Relaxed structures from a DFT study of an O vacancy holding one H in amorphous InGaZnO4

They can include metastable forms and reference structures, such as a clean host or a free molecule. Learned potentials proposed many of the starting structures, and made any amorphous part.

A periodic cell (Ga24HIn24O95Zn24, charge -1), relaxed in r2SCAN:
168
Lattice="12.9342 0 0 0 12.9342 0 0 0 12.9342" pbc="T T T"
O 1.199 1.402 0.075
O 12.016 3.155 0.127
O 0.436 11.302 0.109
O 11.543 8.623 0.228
In 10.102 11.839 0.226
O 1.863 4.42 0.305
In 7.706 8.773 0.295
Zn 3.661 3.544 0.511
O 5.227 11.145 0.527
In 10.196 4.072 0.561
O 8.251 5.259 0.762
O 8.791 2.531 0.913
O 10.876 6.056 0.941
O 0.917 6.986 0.893
Zn 7.074 3.657 1.047
O 2.662 9.505 1.117
Zn 6.963 11.482 1.223
O 10.931 0.33 1.438
H 5.292 1.309 1.387
Ga 1.563 10.931 1.538
Zn 12.1 1.905 1.588
O 4.591 7.484 1.624
Zn 2.072 1.244 1.767
O 2.746 12.356 1.845
O 9.07 8.13 1.858
Ga 10.761 8.908 1.865
In 4.635 9.699 1.853
Zn 12.451 6.314 2.047
In 2.473 7.574 2.023
Ga 8.854 6.313 2.145
O 6.71 9.543 2.053
O 7.867 12.773 2.184
O 10.41 10.665 2.265
O 3.129 2.775 2.387
O 5.907 3.934 2.546
In 9.352 1.343 2.657
O 10.729 3.003 2.661
O 0.367 0.96 2.812
Zn 11.892 12.184 2.845
In 5.269 5.857 2.925
O 0.411 10.859 2.972
Zn 5.023 2.329 3.083
O 11.81 7.977 3.092
O 0.063 4.916 3.244
O 3.088 5.869 3.202
O 7.247 6.588 3.211
Ga 3.638 12.307 3.43
In 1.951 4.118 3.516
Zn 7.394 8.59 3.577
O 5.138 0.418 3.689
O 9.762 5.8 3.68
O 2.275 8.619 3.784
O 4.145 10.573 3.755
Ga 6.95 12.878 3.797
O 10.384 12.903 4.113
O 7.809 1.496 4.239
In 11.294 4.224 4.247
In 0.331 9.212 4.308
In 9.633 10.903 4.402
Ga 0.873 1.026 4.558
O 7.435 11.275 4.565
O 2.623 0.273 4.718
O 8.998 8.841 4.742
O 1.12 2.785 4.937
Zn 7.872 5.621 4.859
In 10.652 7.48 4.851
Zn 2.329 6.681 5.045
O 5.451 5.954 5.121
O 5.123 2.769 5.244
O 6.203 8.832 5.2
Ga 3.277 9.553 5.165
O 11.491 9.819 5.176
O 0.49 7.268 5.288
O 12.774 0.075 5.706
O 2.811 4.751 5.658
O 11.13 2.809 5.819
O 8.239 4 5.792
Ga 4.637 4.475 5.885
O 11.053 5.599 5.926
Ga 6.179 10.775 5.887
O 3.495 7.886 5.995
O 1.624 10.08 6.036
In 4.151 0.926 6.056
In 7.179 2.221 6.07
In 10.75 0.652 6.155
Ga 5.262 7.558 6.171
O 5.918 12.734 6.296
Zn 7.939 8.536 6.426
O 4.402 10.444 6.421
O 7.971 6.624 6.535
O 9.988 11.493 6.493
Zn 1.041 11.936 6.667
Ga 9.759 3.605 6.788
In 1.562 3.411 6.865
In 12.65 6.484 7.009
O 10.899 8.011 7.018
Ga 11.152 9.951 7.025
O 9.063 1.788 7.083
O 7.259 10.119 7.329
O 3.415 2.391 7.489
O 2.765 12.558 7.456
O 5.407 4.67 7.573
Zn 9.68 6.585 7.714
Ga 1.258 9.402 7.789
O 0.652 4.894 7.916
O 12.756 10.695 7.893
Zn 8.717 11.244 7.95
O 0.768 1.829 8.002
O 6.198 1.912 7.953
O 5.631 7.704 8.005
Ga 3.739 11.099 8.032
Zn 6.229 0.009 8.306
O 9.802 4.695 8.304
O 0.676 7.795 8.297
Ga 4.916 3.109 8.431
In 6.918 6.068 8.427
O 11.018 0.512 8.487
Zn 2.357 1.065 8.752
O 10.262 10.213 8.76
O 8.442 7.5 8.925
O 2.668 9.853 8.867
Zn 9.144 1.273 8.978
O 5.24 11.427 8.993
O 8.009 12.637 9.047
Ga 12.368 1.614 9.229
In 6.116 9.418 9.161
In 11.596 11.649 9.568
O 11.834 3.244 9.849
Zn 0.517 4.426 9.765
Ga 10.142 4.021 10.028
O 4.417 3.426 10.11
Zn 0.106 7.563 10.103
In 9.495 8.768 10.152
O 0.032 0.129 10.257
O 9.023 2.619 10.279
O 6.99 5.26 10.296
O 7.76 9.964 10.275
O 3.008 0.762 10.473
O 11.198 7.596 10.523
O 1.55 3.089 10.756
O 4.89 9.572 10.934
O 0.561 5.916 10.995
O 0.76 9.16 11.025
In 2.82 9.222 11.044
In 7.725 11.887 11.032
Ga 3.311 2.421 11.243
Zn 5.791 4.165 11.277
O 10.025 5.108 11.514
O 11.081 10.826 11.463
O 5.871 12.792 11.459
Zn 7.949 6.069 11.746
O 2.913 11.234 11.672
Ga 4.737 11.347 11.673
In 1.504 12.738 11.697
O 9.195 0.177 11.76
Zn 8.428 1.934 11.987
O 3.142 7.223 11.976
O 9.052 7.725 11.989
Ga 10.75 6.915 12.195
Ga 12.505 9.862 12.214
O 6.654 2.744 12.268
O 6.446 7.411 12.332
Ga 0.764 3.128 12.415
Ga 1.673 6.073 12.404
Zn 5.381 1.346 12.714
Ga 4.807 6.812 12.742
O 4.897 4.995 12.917
O 8.289 10.755 12.876

A periodic cell (Ga24HIn24O95Zn24, charge -1), relaxed in HSE06:
168
Lattice="12.9342 0 0 0 12.9342 0 0 0 12.9342" pbc="T T T"
O 1.211 1.4 0.06
O 12.021 3.155 0.147
O 0.463 11.297 0.114
O 11.543 8.643 0.239
In 10.096 11.845 0.211
O 1.857 4.43 0.282
In 7.72 8.768 0.31
Zn 3.652 3.567 0.516
In 10.203 4.081 0.543
O 5.228 11.134 0.551
O 8.264 5.263 0.767
O 8.812 2.545 0.904
O 10.894 6.049 0.924
O 0.943 6.976 0.908
Zn 7.083 3.66 1.043
O 2.678 9.508 1.153
Zn 6.981 11.467 1.228
O 10.911 0.316 1.441
H 5.275 1.306 1.386
Zn 12.072 1.904 1.608
O 4.587 7.477 1.639
Ga 1.572 10.928 1.552
Zn 2.059 1.243 1.762
O 9.079 8.114 1.851
Ga 10.762 8.909 1.876
In 4.644 9.693 1.868
O 2.739 12.358 1.866
Zn 12.459 6.308 2.045
In 2.481 7.579 2.038
O 6.713 9.532 2.055
Ga 8.839 6.308 2.159
O 7.846 12.793 2.187
O 10.395 10.657 2.283
O 3.102 2.788 2.394
O 5.88 3.95 2.52
In 9.341 1.338 2.653
O 10.709 2.991 2.683
O 0.36 0.965 2.819
Zn 11.88 12.173 2.844
In 5.262 5.859 2.941
O 0.403 10.843 2.969
Zn 5 2.338 3.065
O 11.804 7.972 3.1
O 3.082 5.868 3.211
O 7.239 6.58 3.22
O 0.052 4.901 3.252
Ga 3.647 12.31 3.435
In 1.942 4.126 3.532
Zn 7.394 8.582 3.583
O 5.141 0.423 3.685
O 9.754 5.801 3.686
O 2.268 8.619 3.79
O 4.138 10.572 3.752
Ga 6.949 12.885 3.806
O 10.373 12.892 4.123
O 7.814 1.495 4.246
In 11.279 4.225 4.247
In 0.329 9.208 4.309
In 9.636 10.899 4.417
Ga 0.882 1.035 4.557
O 7.439 11.283 4.572
O 2.635 0.286 4.715
O 9.006 8.839 4.739
In 10.656 7.486 4.85
O 1.14 2.786 4.948
Zn 7.888 5.62 4.873
O 5.435 5.96 5.124
Zn 2.342 6.685 5.053
O 5.13 2.779 5.246
O 6.21 8.83 5.206
Ga 3.273 9.553 5.163
O 11.499 9.813 5.182
O 0.503 7.276 5.295
O 12.779 0.095 5.708
O 2.812 4.748 5.666
O 11.121 2.809 5.808
O 8.247 3.993 5.805
Ga 4.634 4.479 5.889
O 11.07 5.622 5.906
Ga 6.181 10.775 5.888
In 4.157 0.939 6.041
O 3.505 7.893 5.994
O 1.623 10.076 6.037
In 10.755 0.647 6.145
In 7.185 2.23 6.06
Ga 5.266 7.564 6.175
O 5.898 12.731 6.284
Zn 7.94 8.535 6.417
O 4.404 10.438 6.409
O 7.945 6.622 6.549
O 10 11.482 6.5
Zn 1.031 11.928 6.658
Ga 9.758 3.573 6.796
In 1.568 3.411 6.869
In 12.659 6.484 6.994
O 10.882 8.009 7.01
Ga 11.155 9.941 7.029
O 9.07 1.767 7.072
O 7.263 10.121 7.324
O 2.759 12.551 7.442
O 3.422 2.386 7.471
O 5.4 4.678 7.576
Zn 9.673 6.554 7.691
Ga 1.255 9.399 7.784
O 6.2 1.915 7.924
O 0.655 4.897 7.899
O 12.755 10.689 7.891
O 0.774 1.849 8.016
O 5.638 7.726 8.009
Ga 3.732 11.097 8.009
Zn 8.728 11.228 7.963
Zn 6.242 0.007 8.283
O 9.838 4.67 8.295
O 0.643 7.806 8.288
Ga 4.92 3.105 8.413
In 6.895 6.088 8.443
O 11.031 0.508 8.495
Zn 2.361 1.052 8.736
O 10.277 10.207 8.777
O 8.46 7.457 8.931
O 2.667 9.851 8.853
Zn 9.153 1.258 8.975
O 5.237 11.424 8.957
O 8.008 12.629 9.049
Ga 12.38 1.61 9.237
In 6.104 9.446 9.153
In 11.607 11.647 9.565
Zn 0.527 4.432 9.757
O 11.845 3.237 9.861
Ga 10.155 4.012 10.027
O 4.417 3.401 10.09
Zn 0.101 7.579 10.108
In 9.484 8.745 10.133
O 0.044 0.116 10.249
O 7.767 9.964 10.244
O 9.041 2.61 10.272
O 6.961 5.279 10.3
O 2.99 0.761 10.468
O 11.196 7.62 10.548
O 1.545 3.095 10.76
O 4.883 9.584 10.919
O 0.594 5.933 10.974
O 0.768 9.166 11.035
In 2.82 9.234 11.023
In 7.717 11.873 11.024
Ga 3.296 2.42 11.228
Zn 5.768 4.159 11.27
O 10.026 5.105 11.507
O 11.114 10.87 11.477
O 5.873 12.758 11.472
Zn 7.936 6.08 11.747
O 2.913 11.231 11.674
Ga 4.733 11.331 11.708
In 1.506 12.734 11.694
O 9.16 0.164 11.77
Zn 8.427 1.94 11.981
O 3.146 7.249 11.977
O 9.045 7.732 11.983
Ga 10.737 6.928 12.202
Ga 12.513 9.872 12.223
O 6.652 2.748 12.269
Ga 0.763 3.126 12.419
Ga 1.681 6.088 12.397
O 6.444 7.43 12.362
Zn 5.376 1.349 12.698
Ga 4.804 6.827 12.746
O 4.877 5.013 12.888
O 8.294 10.742 12.871

A periodic cell (Ga24HIn24O95Zn24, charge +1), relaxed in r2SCAN:
168
Lattice="12.9342 0 0 0 12.9342 0 0 0 12.9342" pbc="T T T"
In 10.395 11.892 0.04
O 1.161 1.427 0.053
O 11.985 3.127 0.091
In 7.717 8.79 0.077
O 0.433 11.299 0.077
O 11.503 8.684 0.245
O 1.795 4.476 0.355
O 5.329 11.505 0.431
Zn 3.601 3.585 0.533
In 10.208 4.085 0.55
O 8.223 5.192 0.756
Zn 6.1 0.253 0.942
O 8.772 2.54 0.879
O 10.911 6.058 0.896
O 0.945 7.104 0.942
O 2.776 9.645 1.062
Zn 7.084 3.609 1.173
O 10.947 0.295 1.459
Ga 1.549 10.969 1.54
Zn 12.102 1.919 1.581
O 4.651 7.59 1.64
Zn 2.04 1.314 1.739
In 4.757 9.973 1.724
O 9.004 8.078 1.768
O 2.682 12.418 1.845
Ga 10.665 8.906 1.863
O 6.783 9.531 1.935
Zn 8.113 10.989 1.93
Zn 12.457 6.384 2.042
In 2.547 7.73 2.003
Ga 8.794 6.284 2.126
O 7.72 12.853 2.054
O 10.099 10.612 2.348
O 3.079 2.843 2.413
O 5.798 3.976 2.522
O 10.705 2.984 2.641
In 9.343 1.325 2.658
O 0.371 1.013 2.841
O 5.207 0.566 2.883
O 0.295 10.85 2.892
In 5.221 5.921 2.962
Zn 11.946 12.306 2.961
O 11.743 8.016 3.096
O 12.921 4.953 3.232
O 3.057 5.969 3.205
O 7.216 6.549 3.212
Zn 4.871 2.503 3.296
Ga 3.709 12.465 3.358
In 1.885 4.215 3.506
Zn 7.395 8.53 3.523
O 9.713 5.748 3.653
O 2.274 8.841 3.705
O 4.27 10.739 3.674
Ga 6.826 12.929 3.823
O 10.391 12.92 4.117
O 7.794 1.52 4.155
In 11.256 4.203 4.251
In 0.313 9.237 4.292
O 7.508 11.228 4.325
In 9.697 10.886 4.506
Ga 0.965 1.112 4.568
O 2.78 0.458 4.679
O 8.993 8.813 4.725
Zn 7.843 5.536 4.836
In 10.604 7.445 4.82
O 1.046 2.885 4.946
Zn 2.377 6.712 5.063
O 6.199 8.842 5.114
Ga 3.301 9.665 5.071
O 5.428 5.95 5.162
O 0.546 7.298 5.239
O 11.517 9.868 5.209
O 5.078 2.748 5.286
O 5.89 12.807 5.57
O 12.829 0.115 5.655
O 2.811 4.792 5.689
Ga 6.211 10.761 5.709
O 11.004 2.804 5.828
O 8.081 3.922 5.835
Ga 4.624 4.475 5.944
O 11.04 5.623 5.915
O 3.517 7.992 5.914
In 7.121 2.061 6.049
O 1.649 10.142 6.02
Ga 5.263 7.598 6.138
In 10.781 0.665 6.164
In 4.158 0.914 6.277
O 4.422 10.565 6.3
Zn 7.948 8.507 6.419
O 7.989 6.59 6.462
O 10.021 11.545 6.518
Zn 1.027 11.954 6.668
Ga 9.602 3.51 6.812
In 1.514 3.468 6.888
In 12.671 6.523 6.955
O 10.928 8.006 6.998
O 8.95 1.711 7.13
Ga 11.17 9.928 7.051
O 7.269 10.148 7.212
O 2.775 12.595 7.486
O 3.323 2.482 7.568
O 5.452 4.563 7.621
Zn 9.724 6.5 7.599
Ga 1.298 9.405 7.747
O 5.836 1.55 7.816
O 0.565 4.921 7.942
O 12.778 10.696 7.887
Zn 8.68 11.291 7.888
O 0.72 1.845 7.987
O 5.684 7.693 7.961
Ga 3.737 11.069 7.951
O 9.641 4.626 8.302
O 0.711 7.804 8.256
In 6.983 6.026 8.354
O 11.007 0.538 8.473
Ga 4.89 3.027 8.46
O 10.239 10.223 8.734
Zn 2.279 1.109 8.814
O 8.496 7.468 8.807
O 2.707 9.833 8.83
O 5.261 11.332 8.851
Zn 9.151 1.206 9.046
Zn 6.12 0.116 9.1
In 6.148 9.409 9.139
O 8.038 12.567 9.119
Ga 12.344 1.642 9.236
In 11.63 11.66 9.499
Zn 0.416 4.454 9.794
O 11.736 3.241 9.86
Ga 10.02 3.968 10.03
Zn 0.174 7.539 10.06
In 9.55 8.693 10.058
O 0.044 0.153 10.236
O 4.661 3.177 10.229
O 8.838 2.592 10.32
O 6.99 5.24 10.26
O 7.759 9.795 10.396
O 3.029 0.807 10.503
O 11.271 7.606 10.525
O 1.541 3.141 10.738
O 0.535 5.924 11.048
O 0.841 9.086 11.05
In 2.882 9.243 11.046
O 4.947 9.599 10.976
In 7.882 11.736 11.11
O 6.016 12.702 11.068
Zn 5.539 4.553 11.183
Ga 3.284 2.44 11.325
O 11.203 10.789 11.363
O 9.965 5.08 11.494
O 2.95 11.277 11.59
Ga 4.774 11.432 11.562
O 9.339 0.158 11.659
Zn 8.001 6.006 11.724
In 1.509 12.748 11.693
O 9.083 7.667 11.906
Zn 8.456 1.824 12.046
O 3.156 7.24 12.016
H 5.74 1.971 12.232
Ga 10.786 6.921 12.175
Ga 12.571 9.8 12.193
O 6.461 7.355 12.271
Ga 0.749 3.174 12.405
Ga 1.644 6.137 12.457
Ga 4.818 6.886 12.801
O 6.446 1.941 12.897
O 4.895 5.028 12.906
O 8.553 10.729 12.918

A periodic cell (Ga24HIn24O95Zn24, charge +1), relaxed in HSE06:
168
Lattice="12.9342 0 0 0 12.9342 0 0 0 12.9342" pbc="T T T"
O 1.169 1.424 0.041
In 10.371 11.909 0.018
O 11.988 3.128 0.107
In 7.742 8.769 0.123
O 0.469 11.296 0.081
O 1.79 4.484 0.329
O 11.502 8.711 0.255
O 5.326 11.495 0.444
Zn 3.595 3.607 0.532
In 10.209 4.091 0.521
O 8.236 5.191 0.767
O 8.787 2.544 0.868
O 10.939 6.047 0.87
O 0.974 7.093 0.95
Zn 6.094 0.247 0.961
O 2.797 9.649 1.102
Zn 7.098 3.606 1.188
O 10.929 0.272 1.459
Zn 12.073 1.916 1.593
Ga 1.563 10.971 1.551
Zn 2.029 1.315 1.736
O 4.647 7.581 1.654
In 4.768 9.974 1.741
O 9.02 8.053 1.77
Ga 10.671 8.903 1.877
O 6.79 9.53 1.948
Zn 8.123 10.99 1.925
O 2.68 12.425 1.866
Zn 12.471 6.368 2.034
In 2.555 7.734 2.014
Ga 8.775 6.271 2.148
O 7.721 12.849 2.067
O 3.059 2.854 2.423
O 10.079 10.589 2.38
O 5.785 3.987 2.514
In 9.339 1.318 2.662
O 10.686 2.971 2.656
O 0.363 1.016 2.846
O 5.209 0.566 2.898
O 0.298 10.837 2.89
In 5.211 5.919 2.97
Zn 11.947 12.301 2.96
O 11.742 8.004 3.102
O 12.918 4.936 3.241
O 3.054 5.966 3.211
O 7.205 6.543 3.223
Zn 4.857 2.512 3.294
Ga 3.712 12.467 3.367
In 1.883 4.22 3.523
Zn 7.392 8.524 3.537
O 9.704 5.742 3.663
O 2.267 8.826 3.717
O 4.258 10.737 3.67
Ga 6.827 12.927 3.834
O 10.386 12.907 4.123
O 7.796 1.513 4.159
In 11.245 4.199 4.246
In 0.311 9.23 4.29
O 7.508 11.234 4.348
In 9.697 10.879 4.52
Ga 0.969 1.12 4.566
O 2.784 0.466 4.68
O 9.003 8.804 4.726
In 10.608 7.442 4.817
Zn 7.843 5.527 4.854
O 1.069 2.884 4.956
Zn 2.386 6.719 5.068
O 6.205 8.839 5.126
Ga 3.299 9.661 5.068
O 5.41 5.956 5.161
O 0.553 7.306 5.247
O 11.527 9.871 5.208
O 5.082 2.757 5.287
O 5.883 12.817 5.576
O 12.834 0.134 5.659
O 2.811 4.792 5.691
Ga 6.218 10.761 5.721
O 10.992 2.794 5.808
O 8.077 3.904 5.846
Ga 4.621 4.479 5.946
O 11.055 5.633 5.898
O 3.525 7.998 5.918
In 7.122 2.053 6.046
O 1.654 10.141 6.019
Ga 5.265 7.6 6.141
In 10.784 0.656 6.154
In 4.16 0.926 6.265
O 4.425 10.564 6.285
Zn 7.949 8.502 6.407
O 7.963 6.582 6.478
O 10.032 11.532 6.522
Zn 1.024 11.95 6.654
Ga 9.599 3.479 6.809
In 1.521 3.47 6.889
In 12.675 6.525 6.944
O 10.918 8.002 6.98
Ga 11.177 9.918 7.048
O 8.954 1.686 7.112
O 7.279 10.144 7.208
O 3.329 2.48 7.546
O 2.78 12.599 7.466
O 5.441 4.576 7.62
Zn 9.721 6.463 7.575
Ga 1.296 9.403 7.738
O 5.845 1.562 7.811
O 0.573 4.929 7.921
O 12.782 10.696 7.878
Ga 3.73 11.072 7.926
Zn 8.695 11.268 7.906
O 0.727 1.868 7.999
O 5.691 7.714 7.963
O 0.677 7.82 8.248
O 9.68 4.591 8.287
Ga 4.889 3.031 8.442
In 6.962 6.047 8.367
O 11.021 0.535 8.477
O 10.267 10.21 8.744
Zn 2.285 1.102 8.8
O 8.529 7.405 8.82
O 2.704 9.838 8.813
O 5.259 11.336 8.806
Zn 9.156 1.195 9.038
Zn 6.128 0.107 9.091
In 6.131 9.435 9.126
O 8.043 12.561 9.117
Ga 12.355 1.64 9.242
In 11.649 11.657 9.488
Zn 0.434 4.456 9.781
O 11.747 3.235 9.871
Ga 10.032 3.958 10.024
In 9.543 8.668 10.036
Zn 0.169 7.56 10.066
O 0.061 0.142 10.221
O 4.624 3.192 10.199
O 8.85 2.585 10.312
O 6.948 5.27 10.262
O 7.778 9.806 10.317
O 3.016 0.805 10.5
O 11.27 7.631 10.551
O 1.529 3.134 10.739
O 4.937 9.611 10.944
O 0.583 5.941 11.014
In 2.88 9.257 11.022
O 0.846 9.102 11.058
In 7.875 11.711 11.094
O 6.02 12.664 11.061
Zn 5.485 4.567 11.157
Ga 3.273 2.437 11.316
O 11.238 10.842 11.375
O 9.948 5.076 11.483
O 2.953 11.276 11.592
Ga 4.772 11.422 11.581
O 9.287 0.149 11.671
Zn 7.994 6.015 11.713
In 1.511 12.747 11.688
O 9.076 7.678 11.901
Zn 8.43 1.83 12.037
O 3.164 7.27 12.012
Ga 10.776 6.947 12.188
Ga 12.578 9.82 12.202
H 5.682 2.026 12.323
O 6.463 7.384 12.302
Ga 0.747 3.17 12.406
Ga 1.659 6.149 12.442
Ga 4.817 6.907 12.806
O 6.431 1.946 12.929
O 4.875 5.057 12.886
O 8.554 10.709 12.905

A periodic cell (Ga24HIn24O95Zn24, charge +1), relaxed in r2SCAN:
168
Lattice="12.9342 0 0 0 12.9342 0 0 0 12.9342" pbc="T T T"
O 8.312 10.767 0.035
O 0.497 11.275 0.107
O 12.108 3.15 0.222
O 11.57 8.584 0.238
In 7.735 8.76 0.237
O 2.019 4.369 0.258
In 10.176 11.831 0.307
In 10.25 4.065 0.604
O 5.234 11.328 0.598
Zn 3.842 3.637 0.728
O 8.244 5.254 0.771
H 4.543 11.992 0.766
O 0.957 6.922 0.903
O 8.835 2.548 0.957
O 10.871 6.056 0.979
Zn 7.122 3.644 1.086
O 2.697 9.507 1.091
Zn 7.055 11.441 1.396
O 10.982 0.354 1.494
O 4.609 7.464 1.6
Ga 1.595 10.926 1.572
Zn 2.115 1.222 1.745
Zn 12.117 1.947 1.72
O 2.83 12.329 1.805
O 9.052 8.133 1.859
Ga 10.76 8.889 1.867
In 4.628 9.703 1.863
In 2.489 7.57 2.028
O 6.679 9.522 1.978
Zn 12.462 6.325 2.067
Ga 8.866 6.305 2.151
O 5.683 3.924 2.349
O 10.45 10.659 2.257
O 7.911 12.804 2.264
O 3.12 2.76 2.431
In 9.364 1.34 2.716
O 10.74 3.012 2.729
O 0.45 0.949 2.801
Zn 11.931 12.208 2.901
In 5.271 5.881 2.966
O 0.443 10.883 2.996
O 5.227 0.485 3.109
O 11.809 7.979 3.106
O 3.094 5.875 3.222
O 7.247 6.564 3.224
Zn 4.967 2.409 3.289
O 0.06 4.931 3.267
Ga 3.739 12.387 3.419
In 1.939 4.127 3.546
Zn 7.421 8.591 3.531
O 9.74 5.784 3.708
O 2.277 8.676 3.751
O 4.187 10.626 3.756
Ga 6.893 12.913 3.888
O 10.417 12.913 4.15
O 7.8 1.548 4.255
In 11.318 4.229 4.31
In 0.328 9.223 4.321
In 9.641 10.917 4.398
O 7.477 11.209 4.477
Ga 0.952 1.03 4.556
O 2.749 0.386 4.685
O 9.009 8.835 4.72
O 1.032 2.808 4.937
Zn 7.932 5.612 4.88
In 10.652 7.484 4.868
O 5.452 5.913 5.145
Zn 2.317 6.686 5.064
Ga 3.281 9.58 5.141
O 6.214 8.813 5.166
O 11.485 9.828 5.198
O 5.088 2.759 5.274
O 0.495 7.299 5.316
O 12.803 0.092 5.674
O 2.774 4.749 5.674
Ga 6.191 10.771 5.806
O 5.89 12.76 5.751
O 11.059 2.829 5.895
O 8.118 4.017 5.933
Ga 4.593 4.468 5.914
O 11.06 5.628 5.941
O 3.507 7.907 5.948
In 7.15 2.161 6.103
Ga 5.262 7.544 6.139
O 1.633 10.083 6.05
In 10.765 0.666 6.181
In 4.157 0.914 6.229
Zn 7.934 8.561 6.375
O 4.433 10.449 6.407
O 8.022 6.645 6.543
O 9.961 11.512 6.507
Zn 0.993 11.908 6.658
In 1.462 3.421 6.868
Ga 9.677 3.605 6.858
In 12.636 6.508 7.033
Ga 11.118 9.971 7.042
O 10.867 8.033 7.066
O 8.996 1.785 7.159
O 7.207 10.126 7.339
O 2.746 12.549 7.419
O 3.286 2.432 7.524
O 5.389 4.577 7.599
O 5.877 1.694 7.829
Zn 9.648 6.656 7.776
Ga 1.235 9.395 7.799
O 0.601 4.9 7.949
O 12.734 10.693 7.902
Zn 8.659 11.287 7.933
O 0.68 1.82 7.998
O 5.617 7.553 7.962
Ga 3.701 11.05 7.97
O 0.678 7.788 8.324
Ga 4.792 3.072 8.447
O 9.727 4.746 8.355
In 6.956 5.942 8.353
O 11.002 0.495 8.51
Zn 2.242 1.024 8.726
O 10.219 10.245 8.778
O 2.639 9.866 8.873
Zn 6.171 0.209 8.96
Zn 9.186 1.243 9.039
O 8.278 7.628 8.952
O 5.081 11.568 9.035
O 8.013 12.626 9.14
In 6.361 9.102 9.169
Ga 12.33 1.607 9.268
In 11.592 11.633 9.597
Zn 0.471 4.424 9.791
O 11.8 3.235 9.894
Ga 10.105 4.02 10.058
Zn 0.139 7.535 10.136
O 4.528 3.226 10.2
In 9.554 8.766 10.166
O 0.034 0.116 10.273
O 8.989 2.607 10.316
O 7.085 5.2 10.256
O 3.016 0.676 10.394
O 7.792 9.926 10.398
O 11.209 7.533 10.499
O 4.939 9.535 10.738
O 1.568 3.083 10.751
Ga 4.688 11.423 10.91
O 0.563 5.884 11.043
O 0.798 9.131 11.052
In 2.866 9.166 11.055
In 7.849 11.829 11.137
Ga 3.226 2.327 11.233
O 5.924 12.796 11.223
Zn 5.902 4.128 11.264
O 11.102 10.792 11.496
O 10.051 5.082 11.561
O 3.024 11.204 11.614
Zn 7.975 6.049 11.744
In 1.526 12.648 11.674
O 9.291 0.162 11.815
O 3.175 7.212 11.968
O 9.09 7.696 11.983
Zn 8.508 1.905 12.058
Ga 10.782 6.886 12.204
Ga 12.537 9.829 12.233
Zn 5.263 1.428 12.269
O 6.687 2.657 12.341
O 6.461 7.424 12.253
Ga 0.822 3.118 12.448
Ga 1.73 6.036 12.409
Ga 4.846 6.799 12.718
O 4.931 4.981 12.773
O 1.454 1.41 12.9
